Relaxed structures from a DFT study of the reaction Ir(EtCp)(cod)* → Ir(cod)* + (EtCp)* on Ir(111) precovered with 5.6 NH per nm²

They can include metastable forms and reference structures, such as a clean host or a free molecule. Learned potentials proposed many of the starting structures, and made any amorphous part.

A slab (H9Ir150N9), relaxed in rev-vdW-DF2 with the first 100 atoms held:
168
Lattice="13.643 0 0 -6.8215 11.8152 0 0 0 32.5" pbc="T T F"
Ir 1.364 0.788 6
Ir 4.093 0.788 6
Ir 6.821 0.788 6
Ir 9.55 0.788 6
Ir 12.279 0.788 6
Ir 0 3.151 6
Ir 2.729 3.151 6
Ir 5.457 3.151 6
Ir 8.186 3.151 6
Ir 10.914 3.151 6
Ir -1.364 5.514 6
Ir 1.364 5.514 6
Ir 4.093 5.514 6
Ir 6.822 5.514 6
Ir 9.55 5.514 6
Ir -2.729 7.877 6
Ir 0 7.877 6
Ir 2.729 7.877 6
Ir 5.457 7.877 6
Ir 8.186 7.877 6
Ir -4.093 10.24 6
Ir -1.364 10.24 6
Ir 1.364 10.24 6
Ir 4.093 10.24 6
Ir 6.822 10.24 6
Ir 0 0 8.228
Ir 2.729 0 8.228
Ir 5.457 0 8.228
Ir 8.186 0 8.228
Ir 10.914 0 8.228
Ir -1.364 2.363 8.228
Ir 1.364 2.363 8.228
Ir 4.093 2.363 8.228
Ir 6.822 2.363 8.228
Ir 9.55 2.363 8.228
Ir -2.729 4.726 8.228
Ir 0 4.726 8.228
Ir 2.729 4.726 8.228
Ir 5.457 4.726 8.228
Ir 8.186 4.726 8.228
Ir -4.093 7.089 8.228
Ir -1.364 7.089 8.228
Ir 1.364 7.089 8.228
Ir 4.093 7.089 8.228
Ir 6.821 7.089 8.228
Ir -5.457 9.452 8.228
Ir -2.729 9.452 8.228
Ir 0 9.452 8.228
Ir 2.729 9.452 8.228
Ir 5.457 9.452 8.228
Ir 0 1.575 10.456
Ir 2.729 1.575 10.456
Ir 5.457 1.575 10.456
Ir 8.186 1.575 10.456
Ir 10.914 1.575 10.456
Ir -1.364 3.938 10.456
Ir 1.364 3.938 10.456
Ir 4.093 3.938 10.456
Ir 6.822 3.938 10.456
Ir 9.55 3.938 10.456
Ir -2.729 6.301 10.456
Ir 0 6.301 10.456
Ir 2.729 6.301 10.456
Ir 5.457 6.301 10.456
Ir 8.186 6.301 10.456
Ir -4.093 8.665 10.456
Ir -1.364 8.665 10.456
Ir 1.364 8.665 10.456
Ir 4.093 8.665 10.456
Ir 6.821 8.665 10.456
Ir -5.457 11.027 10.456
Ir -2.729 11.027 10.456
Ir 0 11.027 10.456
Ir 2.729 11.027 10.456
Ir 5.457 11.027 10.456
Ir 1.364 0.788 12.684
Ir 4.093 0.788 12.684
Ir 6.821 0.788 12.684
Ir 9.55 0.788 12.684
Ir 12.279 0.788 12.684
Ir 0 3.151 12.684
Ir 2.729 3.151 12.684
Ir 5.457 3.151 12.684
Ir 8.186 3.151 12.684
Ir 10.914 3.151 12.684
Ir -1.364 5.514 12.684
Ir 1.364 5.514 12.684
Ir 4.093 5.514 12.684
Ir 6.822 5.514 12.684
Ir 9.55 5.514 12.684
Ir -2.729 7.877 12.684
Ir 0 7.877 12.684
Ir 2.729 7.877 12.684
Ir 5.457 7.877 12.684
Ir 8.186 7.877 12.684
Ir -4.093 10.24 12.684
Ir -1.364 10.24 12.684
Ir 1.364 10.24 12.684
Ir 4.093 10.24 12.684
Ir 6.822 10.24 12.684
Ir 8.191 0.009 14.9
Ir 13.638 0.004 14.852
Ir 1.365 2.363 14.928
Ir 4.091 2.371 14.885
Ir 6.807 2.364 14.917
Ir 9.55 2.357 14.864
Ir 0 4.725 14.861
Ir 2.724 4.734 14.924
Ir 5.453 4.726 14.852
Ir 8.177 4.718 14.91
Ir 10.919 4.71 14.902
Ir -4.09 7.095 14.881
Ir -1.358 7.088 14.909
Ir 1.357 7.095 14.918
Ir 4.098 7.09 14.883
Ir 6.818 7.085 14.887
Ir -0.002 9.438 14.916
Ir -5.453 9.455 14.906
Ir -2.727 9.46 14.879
Ir 2.73 9.457 14.904
Ir -4.086 11.814 14.917
Ir -1.36 11.806 14.919
Ir 4.087 11.809 14.907
Ir 12.274 2.35 14.956
Ir 5.447 9.48 14.954
Ir 0.03 1.576 17.133
Ir 2.759 1.61 17.143
Ir 8.13 1.618 17.134
Ir -1.36 3.944 17.142
Ir 6.805 3.934 17.13
Ir 9.542 4.005 17.13
Ir -2.764 6.282 17.058
Ir 2.726 6.304 17.115
Ir 8.222 6.325 17.068
Ir -1.38 8.62 17.131
Ir 6.824 8.61 17.077
Ir -5.48 10.998 17.1
Ir 0.033 11.031 17.103
Ir 5.493 1.544 17.151
Ir 1.414 3.909 17.157
Ir 4.066 3.973 17.156
Ir -0.039 6.314 17.155
Ir 5.502 6.309 17.156
Ir -4.143 8.64 17.16
Ir 4.158 8.608 17.163
Ir -2.739 11.009 17.222
Ir 2.717 11.014 17.218
Ir 10.93 1.639 17.274
Ir 1.304 8.616 17.309
Ir 5.472 10.954 17.265
N 0.096 0.015 18.418
N 4.099 0.836 18.434
N 9.448 2.459 18.404
N 0.029 4.721 18.385
N 5.463 4.731 18.399
N 2.801 7.813 18.435
N -2.74 9.353 18.417
N 4.087 11.803 18.444
N 1.289 10.278 18.467
H 0.113 0.009 19.443
H 9.422 2.5 19.427
H 0.028 4.708 19.409
H 5.481 4.735 19.423
H -2.757 9.322 19.441
H 4.097 0.852 19.458
H 2.812 7.781 19.459
H 1.273 10.312 19.492
H 4.08 11.793 19.47
